Relaxed structures from a DFT study of the C40 VSi2(0001) / 7 Cl atoms per nm² / C40 VSi2(0001) junction

They can include metastable forms and reference structures, such as a clean host or a free molecule. Learned potentials proposed many of the starting structures, and made any amorphous part.

The stack (Cl5Si80V40), relaxed in r2SCAN under constraints:
125
Lattice="9.0595 0 0 -4.5298 7.8458 0 0 0 37" pbc="T T F"
Si 3.397 0.685 6.5
Si 7.927 0.685 6.5
V 1.132 1.961 6.5
V 5.662 1.961 6.5
Si -1.132 3.238 6.5
Si 3.397 3.238 6.5
Si 1.132 4.608 6.5
Si 5.662 4.608 6.5
V -1.132 5.884 6.5
V 3.397 5.884 6.5
Si -3.397 7.161 6.5
Si 1.132 7.161 6.5
V 2.265 0 8.609
V 6.795 0 8.609
Si -0.027 1.323 8.609
Si 4.503 1.323 8.609
Si 2.292 2.6 8.609
Si 6.822 2.6 8.609
V 0 3.923 8.609
V 4.53 3.923 8.609
Si -2.292 5.246 8.609
Si 2.238 5.246 8.609
Si 0.027 6.523 8.609
Si 4.557 6.523 8.609
V 0.001 0.001 10.721
V 4.532 0 10.719
Si 2.3 1.324 10.705
Si 6.829 1.324 10.71
Si -0.039 2.6 10.707
Si 4.498 2.598 10.708
V 2.263 3.923 10.718
V 6.793 3.923 10.721
Si 0.031 5.25 10.712
Si 4.566 5.248 10.713
Si -2.299 6.52 10.715
Si 2.231 6.521 10.713
Si 3.377 0.669 12.838
Si 7.913 0.678 12.848
V 1.125 1.956 12.767
V 5.666 1.963 12.782
Si 3.415 3.248 12.836
Si 1.113 4.594 12.843
V -1.132 5.883 12.791
V 3.401 5.888 12.787
Si 1.148 7.173 12.85
Si -1.118 3.247 12.854
Si 5.648 4.598 12.856
Si -3.384 7.17 12.858
Si 0.033 1.306 14.928
Si 4.57 1.289 14.9
Si 2.216 2.598 14.875
Si 6.751 2.636 14.947
Si -2.242 5.253 14.947
Si 2.29 5.257 14.913
Si -0.022 6.526 14.942
V 2.289 0.007 15.031
V 6.808 0.007 15.013
V 0.013 3.929 15.039
V 4.475 3.9 14.996
Si 4.516 6.496 14.961
Cl 3.813 3.387 17.349
Cl 6.881 0.067 17.384
Cl 2.39 0.21 17.399
Cl 0.203 3.925 17.382
Cl 6.132 5.045 17.912
V 4.693 3.962 19.667
V 2.48 0.146 19.797
V 6.988 0.077 19.771
Si 0.172 1.435 19.847
V 0.207 3.979 19.819
Si -1.907 5.331 19.83
Si 2.409 5.295 19.843
Si 0.25 6.635 19.822
Si 4.702 1.392 19.855
Si 7.069 2.646 19.864
Si 2.476 2.687 19.885
Si 4.666 6.745 19.904
Si 1.338 0.752 21.931
Si 5.877 0.761 21.929
Si 5.844 3.327 21.896
Si 3.622 4.67 21.891
V -3.184 5.967 21.895
Si -0.932 7.251 21.92
V -0.93 2.045 22.015
V 3.599 2.03 22.001
Si 1.329 3.323 21.955
Si -0.894 4.653 21.97
V 1.336 5.954 21.99
Si 3.566 7.259 21.968
Si 4.71 5.33 24.038
Si -2.041 6.595 24.044
V 0.198 0.081 24.057
V 4.727 0.076 24.052
Si 2.434 1.398 24.066
Si 6.958 1.401 24.071
Si 0.239 2.677 24.076
Si 4.772 2.682 24.057
V -2.061 3.997 24.054
V 2.481 4.005 24.053
Si 0.17 5.332 24.069
Si 2.501 6.591 24.071
V 2.468 0.078 26.165
V 6.998 0.078 26.165
Si 0.23 1.401 26.165
Si 4.76 1.401 26.165
Si 2.441 2.677 26.165
Si 6.971 2.677 26.165
V 0.203 4.001 26.165
V 4.733 4.001 26.165
Si -2.034 5.324 26.165
Si 2.495 5.324 26.165
Si 0.177 6.6 26.165
Si 4.706 6.6 26.165
Si 1.336 0.763 28.273
Si 5.866 0.763 28.273
V -0.929 2.039 28.273
V 3.601 2.039 28.273
Si 1.336 3.316 28.273
Si 5.866 3.316 28.273
Si -0.929 4.685 28.273
Si 3.601 4.685 28.273
V -3.194 5.962 28.273
V 1.336 5.962 28.273
Si -0.929 7.238 28.273
Si 3.601 7.238 28.273

The stack (Cl5Si80V40), relaxed in r2SCAN under constraints:
125
Lattice="9.0595 0 0 -4.5298 7.8458 0 0 0 37" pbc="T T F"
Si 3.397 0.685 6.5
Si 7.927 0.685 6.5
V 1.132 1.961 6.5
V 5.662 1.961 6.5
Si -1.132 3.238 6.5
Si 3.397 3.238 6.5
Si 1.132 4.608 6.5
Si 5.662 4.608 6.5
V -1.132 5.884 6.5
V 3.397 5.884 6.5
Si -3.397 7.161 6.5
Si 1.132 7.161 6.5
V 2.265 0 8.609
V 6.795 0 8.609
Si -0.027 1.323 8.609
Si 4.503 1.323 8.609
Si 2.292 2.6 8.609
Si 6.822 2.6 8.609
V 0 3.923 8.609
V 4.53 3.923 8.609
Si -2.292 5.246 8.609
Si 2.238 5.246 8.609
Si 0.027 6.523 8.609
Si 4.557 6.523 8.609
V 9.047 0.005 10.72
Si 2.299 1.332 10.704
Si 6.818 1.329 10.736
Si -0.032 2.59 10.702
Si 4.509 2.594 10.729
V -2.26 3.926 10.717
V 2.271 3.922 10.722
Si 0.04 5.246 10.703
Si 4.564 5.244 10.707
Si -2.3 6.523 10.697
Si 2.226 6.528 10.716
V 0 7.843 10.719
Si 3.363 0.652 12.804
V 1.132 1.953 12.784
Si -1.098 3.259 12.806
Si 1.121 4.606 12.844
Si 5.66 4.598 12.842
V -1.132 5.89 12.758
V 3.399 5.876 12.772
Si -3.391 7.169 12.818
Si 7.905 0.669 12.882
V 5.653 1.967 12.878
Si 3.4 3.251 12.854
Si 1.154 7.173 12.878
Si 0.059 1.295 14.931
Si 4.375 1.331 14.943
Si 6.862 2.745 14.87
Si 2.296 5.237 14.919
Si -2.233 5.28 14.927
Si -0.071 6.491 14.909
Si 4.522 6.532 14.888
Si 2.218 2.634 14.952
V 0.01 3.922 15.003
V 4.518 3.991 14.977
V -2.269 7.824 14.954
V 2.305 7.807 15.106
Cl 5.396 1.044 16.862
Cl 0.117 3.912 17.389
Cl 4.608 4.055 17.375
Cl 3.185 7.232 17.425
Cl -2.265 7.77 17.391
V 4.709 3.852 19.743
V -2.074 7.774 19.735
Si 4.711 1.252 19.826
Si 2.49 2.524 19.832
Si 7.012 2.495 19.813
V 0.19 3.852 19.761
Si -2.095 5.151 19.846
Si 0.247 6.481 19.827
V 2.523 7.745 19.778
Si 0.178 1.255 19.861
Si 2.428 5.134 19.874
Si 4.783 6.443 19.899
Si 1.356 0.592 21.93
Si 5.88 0.596 21.918
Si 1.32 3.171 21.924
Si 5.853 3.168 21.916
Si -0.915 4.522 21.925
Si 3.621 4.514 21.936
Si -0.943 7.091 21.919
Si 3.583 7.092 21.937
V -0.933 1.886 21.987
V 3.601 1.882 21.982
V -3.187 5.8 22.006
V 1.332 5.807 21.991
Si 2.437 1.248 24.062
Si 6.962 1.247 24.061
Si 0.237 2.519 24.061
Si 4.768 2.519 24.059
V -2.063 3.845 24.052
V 2.466 3.844 24.055
Si 0.169 5.168 24.064
Si 4.698 5.168 24.069
Si -2.022 6.444 24.066
Si 2.5 6.443 24.065
V -4.325 7.767 24.056
V 0.205 7.767 24.052
Si 0.231 1.245 26.165
Si 4.76 1.245 26.165
Si 2.441 2.521 26.165
Si 6.971 2.521 26.165
V 0.204 3.845 26.165
V 4.733 3.845 26.165
Si -2.034 5.168 26.165
Si 2.495 5.168 26.165
Si 0.177 6.444 26.165
Si 4.706 6.444 26.165
V -2.061 7.767 26.165
V 2.468 7.767 26.165
Si 1.336 0.607 28.274
Si 5.866 0.607 28.274
V -0.929 1.883 28.274
V 3.601 1.883 28.274
Si 1.336 3.16 28.274
Si 5.866 3.16 28.274
Si -0.929 4.529 28.274
Si 3.601 4.529 28.274
V -3.194 5.806 28.274
V 1.336 5.806 28.274
Si -0.929 7.082 28.274
Si 3.601 7.082 28.274

The stack (Cl5Si80V40), relaxed in r2SCAN under constraints:
125
Lattice="9.0595 0 0 -4.5298 7.8458 0 0 0 37" pbc="T T F"
Si 3.397 0.685 6.5
Si 7.927 0.685 6.5
V 1.132 1.961 6.5
V 5.662 1.961 6.5
Si -1.132 3.238 6.5
Si 3.397 3.238 6.5
Si 1.132 4.608 6.5
Si 5.662 4.608 6.5
V -1.132 5.884 6.5
V 3.397 5.884 6.5
Si -3.397 7.161 6.5
Si 1.132 7.161 6.5
V 2.265 0 8.609
V 6.795 0 8.609
Si -0.027 1.323 8.609
Si 4.503 1.323 8.609
Si 2.292 2.6 8.609
Si 6.822 2.6 8.609
V 0 3.923 8.609
V 4.53 3.923 8.609
Si -2.292 5.246 8.609
Si 2.238 5.246 8.609
Si 0.027 6.523 8.609
Si 4.557 6.523 8.609
V 4.523 0.002 10.715
Si 2.283 1.33 10.73
Si 6.831 1.33 10.697
Si -0.024 2.597 10.731
Si 4.491 2.594 10.696
V -2.26 3.922 10.724
V 2.263 3.927 10.723
Si 0.037 5.242 10.715
Si 4.565 5.248 10.709
Si -2.3 6.524 10.711
Si 2.233 6.519 10.705
V 4.528 7.843 10.717
Si 3.392 0.68 12.846
Si 7.893 0.676 12.809
V 5.663 1.965 12.757
Si 3.433 3.268 12.807
Si 5.657 4.602 12.847
V -1.135 5.887 12.775
V 3.397 5.894 12.781
Si 1.145 7.169 12.821
V 1.128 1.953 12.875
Si -1.116 3.247 12.876
Si 1.113 4.59 12.874
Si -3.386 7.165 12.852
Si 4.575 1.311 14.915
Si 6.719 2.592 14.906
Si 2.365 2.686 14.872
Si -2.238 5.251 14.934
Si 2.296 5.295 14.932
Si -0.017 6.541 14.887
V 6.768 0.008 14.97
Si -0.041 1.151 14.957
V 4.532 3.944 15.002
Si 4.508 6.503 14.953
V -2.213 7.813 14.983
V -0.005 3.964 15.094
Cl 0.144 2.203 16.869
Cl 2.414 0.046 17.371
Cl 6.71 0.061 17.397
Cl 4.562 4.045 17.388
Cl 0.063 5.062 17.452
V 2.308 0.249 19.747
V 6.817 0.24 19.74
Si 0.006 1.596 19.829
Si 4.528 1.582 19.84
Si 2.307 2.84 19.825
Si 6.885 2.861 19.82
V 0.032 4.224 19.789
V 4.564 4.172 19.758
Si 4.598 6.779 19.829
Si -2.281 5.488 19.865
Si 2.313 5.469 19.88
Si 0.03 6.84 19.903
Si 1.174 0.935 21.923
Si 5.709 0.928 21.922
Si 1.152 3.507 21.921
Si 5.687 3.5 21.917
Si 3.457 4.846 21.941
Si -1.085 4.858 21.929
Si 3.415 7.425 21.917
V -1.099 2.217 21.985
V 3.428 2.22 21.984
V -3.37 6.144 21.994
V 1.164 6.139 21.99
Si -1.132 7.441 21.951
V 0.031 0.258 24.054
V 4.563 0.26 24.055
Si 2.261 1.585 24.061
Si 6.794 1.582 24.061
Si 0.064 2.856 24.061
Si 4.596 2.857 24.059
V -2.235 4.181 24.053
V 2.294 4.182 24.052
Si -0.003 5.506 24.064
Si 4.527 5.508 24.067
Si -2.203 6.777 24.07
Si 2.333 6.782 24.062
V 2.296 0.259 26.165
V 6.826 0.259 26.165
Si 0.058 1.582 26.165
Si 4.588 1.582 26.165
Si 2.269 2.859 26.165
Si 6.799 2.859 26.165
V 0.031 4.182 26.165
V 4.561 4.182 26.165
Si -2.207 5.505 26.165
Si 2.323 5.505 26.165
Si 0.004 6.782 26.165
Si 4.534 6.782 26.165
Si 1.164 0.944 28.273
Si 5.694 0.944 28.273
V -1.101 2.221 28.273
V 3.429 2.221 28.273
Si 1.164 3.497 28.273
Si 5.694 3.497 28.273
Si -1.101 4.867 28.273
Si 3.429 4.867 28.273
V -3.366 6.144 28.273
V 1.164 6.144 28.273
Si -1.101 7.42 28.273
Si 3.429 7.42 28.273

The stack (Cl5Si80V40), relaxed in r2SCAN under constraints:
125
Lattice="9.0595 0 0 -4.5298 7.8458 0 0 0 37" pbc="T T F"
Si 3.397 0.685 6.5
Si 7.927 0.685 6.5
V 1.132 1.961 6.5
V 5.662 1.961 6.5
Si -1.132 3.238 6.5
Si 3.397 3.238 6.5
Si 1.132 4.608 6.5
Si 5.662 4.608 6.5
V -1.132 5.884 6.5
V 3.397 5.884 6.5
Si -3.397 7.161 6.5
Si 1.132 7.161 6.5
V 2.265 0 8.609
V 6.795 0 8.609
Si -0.027 1.323 8.609
Si 4.503 1.323 8.609
Si 2.292 2.6 8.609
Si 6.822 2.6 8.609
V 0 3.923 8.609
V 4.53 3.923 8.609
Si -2.292 5.246 8.609
Si 2.238 5.246 8.609
Si 0.027 6.523 8.609
Si 4.557 6.523 8.609
V 4.528 0.002 10.717
Si 2.297 1.325 10.714
Si 6.828 1.328 10.704
Si -0.034 2.599 10.718
Si 4.494 2.597 10.706
V -2.263 3.922 10.724
V 2.263 3.924 10.724
Si 0.034 5.247 10.718
Si 4.566 5.249 10.706
Si -2.297 6.52 10.714
Si 2.231 6.518 10.704
V -4.529 7.844 10.716
Si 3.387 0.674 12.848
Si 7.906 0.673 12.823
V 1.132 1.957 12.797
V 5.665 1.965 12.776
Si 3.413 3.251 12.836
Si 5.647 4.595 12.837
V -1.132 5.889 12.798
V 3.395 5.881 12.776
Si -3.387 7.172 12.848
Si 1.153 7.172 12.824
Si -1.11 3.257 12.873
Si 1.11 4.589 12.873
Si 0.001 1.268 14.906
Si 4.565 1.33 14.931
Si 2.272 2.62 14.916
Si 6.752 2.583 14.925
Si -2.271 5.225 14.917
Si 2.307 5.262 14.925
Si 4.494 6.516 14.931
Si -0.001 6.578 14.908
V 2.264 0 15.006
V 6.795 0 14.993
V 4.53 3.923 14.996
V 0 3.922 15.099
Cl 2.261 0.001 17.342
Cl 6.797 0.002 17.362
Cl -0.001 2.503 17.352
Cl 4.529 3.924 17.352
Cl 0.003 5.362 17.363
V -0.002 3.922 19.602
V 2.263 0.001 19.712
V 6.794 0.001 19.699
V 4.528 3.923 19.709
Si -0.002 1.269 19.798
Si 4.493 1.331 19.773
Si 2.306 2.583 19.779
Si 6.786 2.62 19.787
Si 2.273 5.226 19.788
Si -2.31 5.264 19.78
Si 4.564 6.517 19.774
Si -0.002 6.58 19.794
Si 1.108 3.258 21.83
Si -1.111 4.589 21.831
Si 1.152 0.674 21.881
Si 5.671 0.674 21.856
V 3.393 1.965 21.928
V 7.926 1.958 21.907
Si 5.645 3.252 21.868
Si 3.412 4.595 21.868
V -3.396 5.881 21.928
V 1.13 5.889 21.905
Si -1.155 7.172 21.88
Si 3.385 7.173 21.856
V 4.53 0.002 23.987
Si 2.23 1.329 24
Si 6.761 1.326 23.99
Si 0.033 2.6 23.986
Si 4.564 2.598 23.998
V -2.264 3.925 23.98
V 2.261 3.922 23.98
Si -0.035 5.247 23.986
Si 4.492 5.249 23.998
Si -2.232 6.518 24
Si 2.295 6.521 23.99
V 4.527 7.845 23.987
V 2.263 0.001 26.095
V 6.793 0.001 26.095
Si 0.026 1.324 26.095
Si 4.555 1.324 26.095
Si 2.236 2.6 26.095
Si 6.766 2.6 26.095
V -0.001 3.923 26.095
V 4.528 3.923 26.095
Si -2.239 5.247 26.095
Si 2.29 5.247 26.095
Si -0.028 6.523 26.095
Si 4.501 6.523 26.095
Si 1.131 0.686 28.204
Si 5.661 0.686 28.204
V 3.396 1.962 28.204
V 7.926 1.962 28.204
Si 1.131 3.238 28.204
Si 5.661 3.238 28.204
Si -1.134 4.608 28.204
Si 3.396 4.608 28.204
V 1.131 5.885 28.204
V 5.661 5.885 28.204
Si -1.134 7.161 28.204
Si 3.396 7.161 28.204

The stack (Cl5Si84V42), relaxed in r2SCAN under constraints:
131
Lattice="9.0595 0 0 -4.5298 7.8458 0 0 0 37" pbc="T T F"
Si 3.397 0.685 6.5
Si 7.927 0.685 6.5
V 1.132 1.961 6.5
V 5.662 1.961 6.5
Si -1.132 3.238 6.5
Si 3.397 3.238 6.5
Si 1.132 4.608 6.5
Si 5.662 4.608 6.5
V -1.132 5.884 6.5
V 3.397 5.884 6.5
Si -3.397 7.161 6.5
Si 1.132 7.161 6.5
V 2.265 0 8.609
V 6.795 0 8.609
Si -0.027 1.323 8.609
Si 4.503 1.323 8.609
Si 2.292 2.6 8.609
Si 6.822 2.6 8.609
V 0 3.923 8.609
V 4.53 3.923 8.609
Si -2.292 5.246 8.609
Si 2.238 5.246 8.609
Si 0.027 6.523 8.609
Si 4.557 6.523 8.609
V 4.531 0.001 10.723
Si 2.297 1.318 10.705
Si 6.828 1.318 10.7
Si -0.029 2.6 10.698
Si 4.488 2.608 10.707
V 2.258 3.923 10.724
V 6.785 3.922 10.721
Si 4.562 5.248 10.711
Si 0.02 5.251 10.73
Si -2.29 6.518 10.734
Si 2.226 6.523 10.713
V -4.524 7.84 10.715
V 5.662 1.97 12.748
Si 3.369 0.672 12.829
Si 7.927 0.697 12.823
V 1.139 1.977 12.764
Si -1.093 3.262 12.807
V 3.391 5.895 12.783
Si 1.137 7.176 12.844
Si 3.413 3.245 12.865
Si 1.143 4.61 12.858
Si 5.641 4.609 12.865
V -1.129 5.888 12.88
Si -3.404 7.149 12.865
Si 6.841 2.562 14.825
V 6.781 0.068 14.917
Si 0.068 1.315 14.928
Si 4.529 1.264 14.866
Si 2.252 2.524 14.953
V 0.037 3.854 14.981
V 4.555 3.868 15.023
Si -2.184 5.047 14.958
Si 2.325 5.185 14.955
Si 4.372 6.634 14.968
V -2.294 7.815 14.966
Si 0.126 6.473 15.079
Si -3.174 6.22 16.77
Si -0.934 7.317 17.035
Cl 6.939 0.404 17.353
Cl 4.801 3.057 17.362
Cl -0.27 3.838 17.384
Cl 2.705 5.176 18.372
Cl 0.927 1.068 18.469
Si -1.462 5.49 18.498
Si 4.823 0.641 18.655
V 4.083 7.058 18.716
V 5.066 4.976 18.788
V 2.874 4.999 20.748
V 0.606 1.081 20.782
Si 7.329 2.345 20.799
Si 5.122 3.572 20.779
Si 0.645 3.684 20.832
V -1.705 4.995 20.83
Si 0.565 6.274 20.757
Si 5.22 6.398 20.776
Si -1.621 7.618 20.806
Si 2.868 7.642 20.796
V 5.083 1.025 20.911
Si 2.797 2.406 20.868
Si 1.712 0.383 22.93
Si 6.249 0.358 22.94
Si -0.548 1.747 22.92
Si -0.544 4.304 22.919
Si 3.974 4.314 22.892
Si -2.8 5.668 22.912
Si 1.726 5.659 22.9
V 3.994 6.942 22.943
Si 3.97 1.752 22.951
V 1.704 3.02 23.016
V 6.243 3.021 22.962
V -0.533 6.94 22.959
Si -1.652 3.668 25.049
V 5.12 4.984 25.04
Si -1.708 6.307 25.048
Si 2.823 6.305 25.039
Si -3.921 7.582 25.047
V 2.844 1.065 25.056
V 7.375 1.063 25.05
Si 0.543 2.383 25.061
Si 5.092 2.382 25.057
Si 2.892 3.669 25.054
V 0.589 4.982 25.05
Si 0.615 7.581 25.054
V 0.586 1.062 27.157
V 5.116 1.062 27.157
Si 2.878 2.385 27.157
Si 7.408 2.385 27.157
Si 0.559 3.661 27.157
Si 5.089 3.661 27.157
V -1.679 4.985 27.157
V 2.851 4.985 27.157
Si 0.613 6.308 27.157
Si 5.143 6.308 27.157
Si -1.706 7.584 27.157
Si 2.824 7.584 27.157
Si 1.719 0.377 29.266
Si 6.249 0.377 29.266
Si -0.546 1.747 29.266
Si 3.984 1.747 29.266
V 1.719 3.023 29.266
V 6.249 3.023 29.266
Si -0.546 4.3 29.266
Si 3.984 4.3 29.266
Si -2.811 5.67 29.266
Si 1.719 5.67 29.266
V -0.546 6.946 29.266
V 3.984 6.946 29.266

The stack (Cl5Si78V39), relaxed in r2SCAN under constraints:
122
Lattice="9.0595 0 0 -4.5298 7.8458 0 0 0 37" pbc="T T F"
Si 3.397 0.685 6.5
Si 7.927 0.685 6.5
V 1.132 1.961 6.5
V 5.662 1.961 6.5
Si -1.132 3.238 6.5
Si 3.397 3.238 6.5
Si 1.132 4.608 6.5
Si 5.662 4.608 6.5
V -1.132 5.884 6.5
V 3.397 5.884 6.5
Si -3.397 7.161 6.5
Si 1.132 7.161 6.5
V 2.265 0 8.609
V 6.795 0 8.609
Si -0.027 1.323 8.609
Si 4.503 1.323 8.609
Si 2.292 2.6 8.609
Si 6.822 2.6 8.609
V 0 3.923 8.609
V 4.53 3.923 8.609
Si -2.292 5.246 8.609
Si 2.238 5.246 8.609
Si 0.027 6.523 8.609
Si 4.557 6.523 8.609
V 4.528 0 10.719
V 9.058 -0.001 10.719
Si 2.299 1.326 10.713
Si 6.827 1.326 10.711
Si -0.033 2.596 10.713
Si 4.496 2.596 10.712
V -2.264 3.923 10.72
V 2.267 3.922 10.72
Si 0.035 5.248 10.709
Si 4.563 5.248 10.707
Si -2.299 6.521 10.708
Si 2.23 6.521 10.707
Si 7.913 0.673 12.844
V 1.133 1.964 12.792
V 5.66 1.959 12.791
Si -1.119 3.25 12.848
Si 3.413 3.248 12.85
Si 1.12 4.598 12.845
Si 5.644 4.597 12.838
V -1.131 5.885 12.78
V 3.397 5.885 12.778
Si -3.378 7.177 12.844
Si 1.147 7.172 12.839
Si 3.381 0.67 12.853
Si 0.018 1.323 14.933
Si 4.557 1.34 14.943
Si 2.244 2.605 14.939
Si 6.768 2.598 14.942
Si -2.218 5.205 14.9
Si 2.296 5.238 14.931
Si -0.015 6.526 14.917
Si 4.477 6.546 14.908
V 6.785 0 15.005
V 0.009 3.92 15.008
V 4.545 3.936 15.016
V -2.281 7.832 15.086
Cl -2.335 7.663 17.326
Cl 0.02 3.925 17.383
Cl 4.652 4.157 17.373
Cl 2.215 7.837 17.379
Cl 3.467 2.073 19.511
V -0.013 3.935 19.729
V 2.281 7.833 19.731
Si -0.031 1.422 19.805
Si 6.825 2.533 19.844
V 4.635 4.107 19.759
Si 0.117 6.578 19.841
Si -2.15 5.143 19.881
Si 2.184 5.186 19.867
Si 4.416 6.636 19.878
Si 1.184 0.617 21.782
Si 5.619 0.709 21.763
Si 1.187 3.197 21.757
Si -1.164 7.238 21.801
V 3.423 1.99 21.894
Si 5.692 3.241 21.871
Si -1.053 4.586 21.937
Si 3.396 4.633 21.878
V 5.659 5.877 21.929
Si 3.356 7.218 21.936
V -1.113 1.96 21.996
V 1.138 5.896 22.015
V 0.013 0.031 24.004
V 4.539 0.011 23.999
Si 2.248 1.34 23.985
Si 6.745 1.331 24
Si 0.074 2.624 23.997
Si 4.555 2.614 24.001
V -2.26 3.935 24.007
V 2.274 3.945 24.003
Si -0.027 5.263 24.042
Si 4.506 5.264 24.009
Si -2.211 6.548 23.99
Si 2.309 6.544 24.043
V 2.276 0.018 26.117
V 6.806 0.018 26.117
Si 0.038 1.341 26.117
Si 4.568 1.341 26.117
Si 2.249 2.618 26.117
Si 6.779 2.618 26.117
V 0.011 3.941 26.117
V 4.541 3.941 26.117
Si -2.227 5.264 26.117
Si 2.303 5.264 26.117
Si -0.016 6.541 26.117
Si 4.514 6.541 26.117
Si 1.144 0.703 28.226
Si 5.674 0.703 28.226
V -1.121 1.98 28.226
V 3.409 1.98 28.226
Si 1.144 3.256 28.226
Si 5.674 3.256 28.226
Si -1.121 4.626 28.226
Si 3.409 4.626 28.226
V -3.386 5.902 28.226
V 1.144 5.902 28.226
Si -1.121 7.179 28.226
Si 3.409 7.179 28.226

The stack (Cl5Si84V42), relaxed in r2SCAN under constraints:
131
Lattice="9.0595 0 0 -4.5298 7.8458 0 0 0 37" pbc="T T F"
Si 3.397 0.685 6.5
Si 7.927 0.685 6.5
V 1.132 1.961 6.5
V 5.662 1.961 6.5
Si -1.132 3.238 6.5
Si 3.397 3.238 6.5
Si 1.132 4.608 6.5
Si 5.662 4.608 6.5
V -1.132 5.884 6.5
V 3.397 5.884 6.5
Si -3.397 7.161 6.5
Si 1.132 7.161 6.5
V 2.265 0 8.609
V 6.795 0 8.609
Si -0.027 1.323 8.609
Si 4.503 1.323 8.609
Si 2.292 2.6 8.609
Si 6.822 2.6 8.609
V 0 3.923 8.609
V 4.53 3.923 8.609
Si -2.292 5.246 8.609
Si 2.238 5.246 8.609
Si 0.027 6.523 8.609
Si 4.557 6.523 8.609
V 9.053 0.006 10.724
Si 2.295 1.324 10.714
Si 6.825 1.324 10.731
Si -0.03 2.597 10.712
Si 4.503 2.598 10.726
V -2.261 3.924 10.715
V 2.27 3.92 10.72
Si 0.048 5.241 10.702
Si 4.546 5.248 10.711
Si -2.3 6.526 10.697
Si 2.242 6.522 10.719
V 0 7.841 10.719
V -1.122 5.893 12.742
Si 3.397 0.677 12.834
V 1.119 1.963 12.799
V 5.653 1.961 12.848
Si -1.117 3.25 12.835
Si 1.125 4.604 12.85
Si 5.635 4.597 12.809
V 3.4 5.881 12.823
Si -3.38 7.159 12.824
Si 1.165 7.187 12.83
Si 7.932 0.693 12.883
Si 3.381 3.228 12.853
Si -2.232 5.221 14.819
Si 6.738 2.7 14.946
Si 0.06 6.499 14.865
V -2.234 7.792 14.926
V 6.805 0.003 14.985
Si 0.119 1.249 15.023
Si 4.463 1.313 14.997
Si 2.233 2.568 14.963
V -0.042 3.926 14.971
V 4.511 3.943 14.953
Si 2.255 5.22 14.979
Si 4.527 6.564 14.97
V 7.75 1.83 16.898
Si 5.401 2.793 17.028
Si 4.46 5.172 17.057
Cl -1.991 7.095 17.19
Cl -0.303 3.935 17.337
Cl 2.119 7.685 17.368
Cl 4.068 1.51 18.429
Cl 0.289 1.072 18.484
Si 5.775 4.185 18.985
V -3.433 6.679 18.968
Si 3.329 5.392 19.051
Si 6.713 2.609 20.831
Si -2.247 7.787 20.819
V -0.124 1.215 20.863
V 4.402 1.245 20.887
Si 4.277 3.751 20.851
Si -0.123 3.851 20.907
Si -0.145 6.408 20.862
Si 2.039 7.732 20.883
Si 2.06 2.528 20.95
V 2.082 5.092 21.038
V -2.404 5.211 20.996
Si 4.307 6.472 20.963
Si 0.976 0.522 22.971
Si 5.501 0.534 23.008
Si 3.253 1.879 23.014
Si 7.783 1.879 22.995
V 5.518 3.168 23
Si -1.281 4.433 23.035
Si 0.951 5.832 23.047
Si 5.503 5.814 23.05
V -1.296 7.085 23.044
V 3.216 7.086 23.046
V 0.967 3.157 23.094
Si 3.23 4.436 23.05
V 2.097 1.211 25.132
V 6.63 1.209 25.134
Si -0.207 2.526 25.146
Si 4.349 2.53 25.132
Si 6.649 3.81 25.135
V -0.167 5.132 25.15
V 4.368 5.133 25.141
Si -2.451 6.458 25.144
Si 2.076 6.454 25.148
Si -0.131 7.736 25.138
Si 4.4 7.739 25.131
Si 2.129 3.811 25.156
V -0.163 1.21 27.249
V 4.367 1.21 27.249
Si 2.129 2.533 27.249
Si 6.659 2.533 27.249
Si -0.19 3.81 27.249
Si 4.34 3.81 27.249
V -2.428 5.133 27.249
V 2.102 5.133 27.249
Si -0.136 6.456 27.249
Si 4.394 6.456 27.249
Si -2.455 7.733 27.249
Si 2.075 7.733 27.249
Si 0.97 0.525 29.358
Si 5.499 0.525 29.358
Si 3.234 1.895 29.358
Si 7.764 1.895 29.358
V 0.97 3.172 29.358
V 5.499 3.172 29.358
Si -1.295 4.448 29.358
Si 3.234 4.448 29.358
Si 0.97 5.818 29.358
Si 5.499 5.818 29.358
V -1.295 7.095 29.358
V 3.234 7.095 29.358
